Relaxed point defects in Al2GeO5 (P-1)

Each is one defect in a periodic cell, named by the atoms that it adds and removes. Nearby atoms may have rearranged, and its site needn't be the most stable one. Unless it was free, the lattice is the bulk crystal's, which may come from another functional.

One interstitial F atom (Al24FGe12O60, charge -1), loosely relaxed in r2SCAN:
97
Lattice="-1.1203 8.0242 -5.5157 8.3583 0.2993 -5.517 -3.9482 -7.4023 -5.5425" pbc="T T T"
O 2.596 -0.403 -14.755
F 3.596 2.057 -14.388
O 0.505 1.238 -13.511
O 4.246 -2.141 -13.079
Ge 4.488 1.214 -12.716
O 2.931 2.032 -12.351
O 3.05 -4.601 -12.088
Ge 1.011 -1.905 -12.102
Ge 6.023 5.807 -12.116
O 0.754 3.137 -11.973
Al 1.33 1.356 -11.814
O 1.868 -0.397 -11.713
O -2.718 -0.026 -11.383
O 4.439 0.052 -11.352
Al 5.013 -1.726 -11.341
O 3.212 4.253 -11.317
Al 1.608 -4.798 -10.77
Al -0.72 2.926 -10.753
O 1.183 -2.994 -10.725
O -0.15 1.131 -10.745
O 6.179 4.743 -10.726
Al -4.201 -0.118 -10.237
O 3.538 -1.91 -10.06
Al 2.985 -0.133 -10.14
O 2.357 1.581 -10.079
Ge 3.328 3.072 -10.007
O 0.038 -5.149 -9.681
O -1.238 -1.408 -9.714
O 5.989 -1.365 -9.726
O -2.223 2.598 -9.657
O 5.021 2.576 -9.695
O 3.794 6.402 -9.682
Ge -0.168 -0.02 -9.409
Ge 4.932 7.736 -9.396
O 1.433 -0.761 -9.17
Al -0.26 5.193 -9.06
Al 7.018 5.198 -9.087
O 2.364 -4.384 -9.008
Al 1.962 -2.529 -9.045
O 0.119 3.334 -9.043
O -2.276 -3.729 -8.624
O 4.975 -3.656 -8.6
O -3.27 -0.062 -8.561
O 2.76 3.976 -8.595
Al -2.609 -1.835 -8.547
Al 4.642 -1.819 -8.531
O 3.952 -0.017 -8.544
Al 2.431 5.909 -8.511
Al 5.875 2.743 -8.062
Al 0.84 -4.999 -8.016
O 0.518 -3.08 -7.975
O -0.665 0.898 -8.002
O 6.535 0.887 -8.046
Al -1.371 2.729 -8.039
O -1.696 4.645 -7.984
O 5.581 4.666 -7.977
Al -3.719 -4.293 -7.559
Al 3.569 -4.282 -7.458
O 3.138 -2.417 -7.507
Al 1.332 3.413 -7.524
O 0.94 5.261 -7.529
O 1.83 1.635 -7.369
Ge -1.735 -6.794 -7.12
Ge 3.432 0.905 -7.146
O -0.556 -5.46 -6.863
O -1.773 -1.689 -6.901
O 5.481 -1.646 -6.885
O -2.725 2.259 -6.884
O 3.293 6.005 -6.884
O 4.556 2.257 -6.846
Ge -0.103 -2.206 -6.58
Al 7.587 1.017 -6.549
O -0.278 2.822 -6.511
Al 0.298 1.042 -6.409
O -1.409 6.984 -6.283
O 0.798 -0.716 -6.22
O -2.954 -3.84 -5.859
O 2.152 3.846 -5.853
Al 3.93 -1.988 -5.791
O 3.374 -0.22 -5.789
Al 1.745 5.644 -5.81
O -3.258 -6.413 -5.459
O -1.177 0.848 -5.256
Al -1.778 2.619 -5.262
O 0.037 -3.273 -5.19
O 6.219 0.872 -5.204
O 1.408 1.31 -4.856
Al 1.895 -0.426 -4.603
O 0.25 5.471 -4.558
Ge -2.798 -4.949 -4.459
O 2.461 -2.202 -4.531
Ge 2.308 2.783 -4.456
Ge -1.262 -0.307 -3.934
O 0.337 -1.049 -3.677
O -0.997 3.04 -3.554
O 2.829 -0.299 -2.996
O 0.69 1.329 -2.225

One interstitial F atom (Al24FGe12O60, charge +1), loosely relaxed in r2SCAN:
97
Lattice="-1.1203 8.0242 -5.5157 8.3583 0.2993 -5.517 -3.9482 -7.4023 -5.5425" pbc="T T T"
O 2.562 -0.346 -14.756
O 4.278 -2.064 -13.062
O 0.382 0.589 -13.082
O 2.93 1.951 -12.886
Ge 4.566 1.244 -12.665
O 3.047 -4.526 -12.08
Ge 1.049 -1.834 -12.112
O 0.839 3.114 -12.139
Ge 6.077 5.852 -12.124
Al 1.455 1.35 -11.814
O 1.985 -0.407 -11.623
Al 5.062 -1.676 -11.339
O -2.765 0.118 -11.342
O 4.523 0.109 -11.316
O 3.246 4.226 -11.337
Al 1.489 -4.743 -10.951
Al -0.639 2.959 -10.75
O 1.247 -2.927 -10.726
O -0.025 1.232 -10.671
O 6.226 4.798 -10.724
O 4.7 -6.052 -10.38
O 2.553 1.669 -10.304
Al -4.241 -0.068 -10.189
Al 3.071 -0.082 -10.129
O 3.598 -1.879 -10.041
Ge 3.435 3.167 -9.946
O 0.025 -4.939 -9.754
O 6.041 -1.35 -9.717
O -1.223 -1.321 -9.707
O -2.193 2.626 -9.688
O 5.101 2.631 -9.696
O 3.799 6.371 -9.744
Ge 4.922 7.718 -9.617
Ge -0.14 0.054 -9.382
F 2.432 -4.285 -9.133
Al 1.996 -2.366 -9.086
O 1.485 -0.639 -9.125
Al -0.229 5.25 -9.074
Al 7.034 5.254 -9.071
O 0.147 3.391 -9.047
O 1.487 -6.405 -8.594
O -2.249 -3.689 -8.592
O 4.964 -3.749 -8.6
O -3.296 0.056 -8.576
O 2.771 4.025 -8.58
Al -2.591 -1.761 -8.544
Al 4.699 -1.82 -8.531
O 4.004 0.019 -8.544
Al 2.466 5.937 -8.51
O 6.624 0.964 -8.054
Al 5.941 2.783 -8.086
Al 0.719 -4.826 -8.046
O 0.597 -2.994 -8.008
O -0.682 0.952 -7.982
Al -1.356 2.782 -8.047
O -1.68 4.696 -8.011
O 5.604 4.717 -7.986
Al -3.697 -4.226 -7.532
O 3.169 -2.444 -7.545
Al 1.328 3.478 -7.516
O 0.948 5.349 -7.537
Al 3.628 -4.282 -7.406
O 1.836 1.683 -7.389
Ge -1.595 -6.784 -7.177
Ge 3.434 0.939 -7.169
O 4.517 2.346 -6.957
O -0.498 -5.41 -6.865
O 5.511 -1.66 -6.895
O -1.734 -1.634 -6.91
O -2.722 2.34 -6.873
O 3.29 5.968 -6.844
Ge -0.066 -2.141 -6.59
Al 7.586 1.087 -6.469
O -0.265 2.877 -6.516
Al 0.306 1.092 -6.414
O 0.834 -0.661 -6.24
O -1.398 7.054 -6.243
O -2.903 -3.79 -5.867
O 2.098 3.921 -5.86
Al 3.934 -1.983 -5.815
O 3.393 -0.192 -5.816
Al 1.737 5.731 -5.798
O 6.085 0.893 -5.406
O -1.16 0.893 -5.264
Al -1.715 2.681 -5.263
O 0.108 -3.248 -5.238
O 1.409 1.353 -4.824
O 2.485 -2.173 -4.552
Al 1.918 -0.394 -4.643
Ge -2.739 -4.876 -4.493
Ge 2.257 2.867 -4.482
O 0.269 5.55 -4.537
Ge -1.233 -0.259 -3.935
O 0.374 -0.993 -3.691
O -0.923 3.098 -3.541
O 2.892 -0.26 -3.051
O 0.764 1.382 -1.878

One interstitial F atom (Al24FGe12O60, charge +3), loosely relaxed in r2SCAN:
97
Lattice="-1.1203 8.0242 -5.5157 8.3583 0.2993 -5.517 -3.9482 -7.4023 -5.5425" pbc="T T T"
O 2.514 -0.398 -14.685
O 0.391 1.262 -13.518
O 4.314 -2.167 -12.994
O 2.892 2.002 -12.891
Ge 4.492 1.292 -12.608
Ge 0.987 -1.869 -12.091
Ge 6.023 5.83 -12.082
O 3.009 -4.568 -12.031
O 0.757 3.156 -12.013
Al 1.369 1.36 -11.931
O 1.883 -0.373 -11.741
Al 4.997 -1.598 -11.278
O -2.824 0.091 -11.28
O 4.439 0.131 -11.298
O 3.193 4.216 -11.334
Al 1.591 -4.741 -10.782
O -0.138 1.208 -10.779
O 1.158 -2.942 -10.708
O 6.193 4.766 -10.697
Al -0.472 3.01 -10.616
O 4.676 -6.08 -10.32
O 2.435 1.664 -10.331
O 3.559 -1.867 -10.053
Al -4.332 -0.118 -10.126
Al 2.957 -0.079 -10.135
Ge 3.356 3.14 -9.953
O 0.079 -5.133 -9.698
O 6 -1.353 -9.7
O -1.289 -1.319 -9.652
O -2.167 2.621 -9.69
O 5.029 2.604 -9.675
O 3.771 6.357 -9.668
Ge -0.166 0.053 -9.424
Ge 4.848 7.734 -9.385
O 1.432 -0.681 -9.184
O 2.409 -4.337 -9.053
Al 1.977 -2.464 -9.074
Al 6.952 5.22 -9.057
O 0.161 3.38 -8.968
Al -0.268 5.251 -9
O 3.942 0.04 -8.554
O -2.2 -3.951 -8.491
O 4.998 -3.705 -8.518
Al 4.643 -1.757 -8.499
Al -2.656 -1.601 -8.461
O -3.365 0.099 -8.524
O 2.757 3.98 -8.529
Al 2.438 5.862 -8.492
Al 0.968 -4.944 -8.107
O 0.566 -3.041 -7.998
O -0.689 0.943 -8.004
O 6.549 0.926 -7.997
Al 5.813 2.74 -8.035
Al -1.354 2.768 -7.992
O -1.697 4.675 -7.961
O 5.572 4.664 -7.942
Al -3.921 -4.315 -7.545
Al 3.544 -4.228 -7.465
O 3.155 -2.387 -7.516
O 0.935 5.319 -7.457
Al 1.32 3.447 -7.444
O 1.824 1.665 -7.303
O -0.683 -5.426 -7.165
O -1.45 -4.237 -7.18
Ge 3.428 0.908 -7.127
O -1.785 -1.724 -6.856
O 5.487 -1.63 -6.865
O -2.74 2.338 -6.858
O 4.51 2.294 -6.825
O 3.259 6.055 -6.837
Ge -0.069 -2.197 -6.587
O -0.28 2.842 -6.467
Al 7.46 1.016 -6.383
Al 0.26 1.051 -6.399
O 0.78 -0.696 -6.21
O -1.416 7.026 -6.199
Al 3.938 -1.995 -5.781
O 3.355 -0.226 -5.779
O 2.101 3.897 -5.757
Al 1.727 5.71 -5.736
F -3.101 -3.829 -5.633
O 0.056 -3.275 -5.191
O -1.204 0.863 -5.235
O 6.062 0.859 -5.204
Al -1.768 2.649 -5.232
O 1.359 1.293 -4.762
Al 1.877 -0.471 -4.664
Ge 2.387 2.686 -4.556
O 2.437 -2.232 -4.511
O 0.247 5.509 -4.432
Ge -2.75 -5.016 -4.255
Ge -1.269 -0.271 -3.891
O 0.349 -0.993 -3.617
O -0.984 3.058 -3.513
O 2.856 -0.317 -3.049
O 0.641 1.355 -1.797
Ge 2.097 0.395 -1.682

One interstitial F atom (Al24FGe12O60, atomic moments summing to 0.9 μB), loosely relaxed in r2SCAN:
97
Lattice="-1.1203 8.0242 -5.5157 8.3583 0.2993 -5.517 -3.9482 -7.4023 -5.5425" pbc="T T T"
O 2.579 -0.42 -14.752
F 3.43 2.017 -14.436
O 0.492 1.234 -13.522
O 4.247 -2.137 -13.073
Ge 4.55 1.185 -12.685
O 2.95 2.003 -12.457
O 3.048 -4.606 -12.079
Ge 1.005 -1.904 -12.107
Ge 6.022 5.798 -12.109
O 0.781 3.135 -11.991
Al 1.322 1.34 -11.851
O 1.876 -0.399 -11.726
O -2.749 0.009 -11.376
Al 5.018 -1.725 -11.338
O 4.456 0.048 -11.332
O 3.217 4.235 -11.33
Al 1.593 -4.791 -10.769
O 1.176 -2.985 -10.726
O -0.139 1.141 -10.747
Al -0.694 2.934 -10.75
O 6.187 4.733 -10.721
Al -4.232 -0.145 -10.229
O 2.408 1.608 -10.193
O 3.543 -1.91 -10.058
Al 2.985 -0.134 -10.149
Ge 3.362 3.103 -9.987
O 0.032 -5.143 -9.682
O -1.246 -1.396 -9.719
O 5.996 -1.377 -9.721
O -2.231 2.591 -9.659
O 5.037 2.575 -9.689
O 3.797 6.373 -9.691
Ge -0.171 -0.013 -9.412
Ge 4.917 7.72 -9.401
O 1.437 -0.739 -9.179
Al 1.957 -2.514 -9.055
Al -0.258 5.199 -9.059
Al 7.014 5.189 -9.076
O 2.36 -4.37 -9.015
O 0.121 3.335 -9.042
O -2.281 -3.744 -8.612
O 4.97 -3.67 -8.578
O -3.284 -0.047 -8.574
O 3.95 -0.004 -8.553
O 2.763 3.973 -8.581
Al -2.608 -1.843 -8.548
Al 4.64 -1.808 -8.526
Al 2.437 5.888 -8.521
O 6.551 0.889 -8.053
Al 5.881 2.74 -8.054
Al 0.85 -4.979 -8.032
O 0.519 -3.07 -7.979
O -0.673 0.903 -8.005
Al -1.365 2.734 -8.038
O -1.695 4.645 -7.983
O 5.577 4.655 -7.976
Al -3.723 -4.29 -7.537
Al 3.537 -4.259 -7.455
O 3.137 -2.408 -7.508
Al 1.326 3.415 -7.511
O 0.941 5.27 -7.528
O 1.831 1.634 -7.376
Ge -1.625 -6.823 -7.165
Ge 3.436 0.906 -7.145
O -0.527 -5.452 -6.868
O -1.775 -1.681 -6.903
O 5.484 -1.648 -6.884
O -2.722 2.267 -6.881
O 3.288 6.022 -6.887
O 4.555 2.26 -6.848
Ge -0.105 -2.204 -6.582
Al 7.527 0.995 -6.521
O -0.274 2.821 -6.508
Al 0.296 1.039 -6.412
O -1.42 6.984 -6.264
O 0.798 -0.714 -6.223
O -2.94 -3.831 -5.859
O 2.148 3.854 -5.852
Al 3.933 -1.992 -5.795
O 3.374 -0.223 -5.793
Al 1.74 5.656 -5.809
O -3.372 -6.385 -5.348
O -1.181 0.842 -5.261
Al -1.756 2.618 -5.252
O 0.039 -3.273 -5.192
O 6.176 0.861 -5.207
O 1.396 1.309 -4.829
Al 1.895 -0.437 -4.629
O 0.252 5.47 -4.556
O 2.461 -2.214 -4.539
Ge 2.306 2.789 -4.458
Ge -2.779 -4.89 -4.447
Ge -1.258 -0.315 -3.938
O 0.348 -1.04 -3.672
O -0.978 3.029 -3.538
O 2.868 -0.313 -3.037
O 0.732 1.306 -2.056

One interstitial F atom (Al24FGe12O60, charge +2, atomic moments summing to 0.9 μB), loosely relaxed in r2SCAN:
97
Lattice="-1.1203 8.0242 -5.5157 8.3583 0.2993 -5.517 -3.9482 -7.4023 -5.5425" pbc="T T T"
O 2.545 -0.343 -14.751
O 4.28 -2.055 -13.063
O 0.569 0.559 -13.1
O 2.938 1.947 -12.862
Ge 4.581 1.244 -12.653
O 0.844 3.091 -12.188
O 3.045 -4.512 -12.075
Ge 1.059 -1.82 -12.109
Ge 6.077 5.833 -12.14
Al 1.507 1.416 -11.719
O 1.98 -0.377 -11.617
Al 5.069 -1.672 -11.337
O -2.788 0.123 -11.348
O 4.525 0.111 -11.304
O 3.225 4.215 -11.332
Al 1.488 -4.713 -10.95
O 1.228 -2.91 -10.717
O -0.025 1.237 -10.695
Al -0.677 2.957 -10.744
O 6.228 4.8 -10.725
O 4.695 -6.046 -10.388
O 2.572 1.684 -10.251
Al -4.244 -0.058 -10.179
Al 3.086 -0.078 -10.109
O 3.589 -1.882 -10.038
Ge 3.458 3.189 -9.923
O 3.785 6.319 -9.76
Ge 4.937 7.622 -9.805
O 0.041 -4.979 -9.738
O -1.227 -1.303 -9.718
O 6.041 -1.348 -9.712
O -2.201 2.619 -9.687
O 5.114 2.638 -9.691
Ge -0.14 0.062 -9.387
F 2.396 -4.36 -9.134
Al 1.991 -2.352 -9.082
O 1.485 -0.625 -9.129
O 0.148 3.389 -9.055
Al -0.238 5.247 -9.086
Al 7.043 5.251 -9.071
O 1.32 -6.628 -8.584
O -2.238 -3.68 -8.598
O 4.96 -3.749 -8.603
O -3.304 0.061 -8.573
O 2.776 4.041 -8.562
Al -2.587 -1.753 -8.544
Al 4.699 -1.815 -8.529
O 4.009 0.01 -8.527
Al 2.439 5.922 -8.52
Al 5.946 2.784 -8.08
Al 0.717 -4.812 -8.044
O 0.595 -2.989 -8.014
O -0.678 0.959 -7.987
O 6.621 0.968 -8.047
Al -1.352 2.776 -8.046
O -1.682 4.689 -8.026
O 5.603 4.73 -7.981
O 3.161 -2.46 -7.552
Al -3.693 -4.21 -7.537
Al 1.329 3.476 -7.509
O 0.944 5.347 -7.53
Al 3.648 -4.288 -7.414
O 1.841 1.686 -7.382
Ge -1.622 -6.782 -7.183
Ge 3.437 0.941 -7.158
O 4.518 2.351 -6.95
O -0.492 -5.432 -6.872
O 5.506 -1.667 -6.88
O -1.733 -1.623 -6.911
O -2.715 2.345 -6.868
O 3.301 6.061 -6.866
Ge -0.068 -2.133 -6.594
Al 7.593 1.108 -6.477
O -0.254 2.884 -6.515
Al 0.311 1.094 -6.413
O 0.84 -0.658 -6.24
O -1.45 7.059 -6.214
O -2.897 -3.786 -5.871
O 2.137 3.941 -5.861
Al 3.892 -2.006 -5.83
O 3.403 -0.198 -5.807
Al 1.722 5.744 -5.797
O 6.081 0.935 -5.395
O 0.107 -3.252 -5.251
O -1.152 0.897 -5.261
Al -1.702 2.684 -5.258
O 1.421 1.361 -4.823
O 2.47 -2.177 -4.554
Al 1.912 -0.391 -4.643
Ge -2.743 -4.872 -4.498
Ge 2.27 2.874 -4.484
O 0.266 5.558 -4.538
Ge -1.234 -0.254 -3.931
O 0.373 -0.991 -3.684
O -0.919 3.103 -3.535
O 2.892 -0.268 -3.044
O 0.753 1.392 -1.892
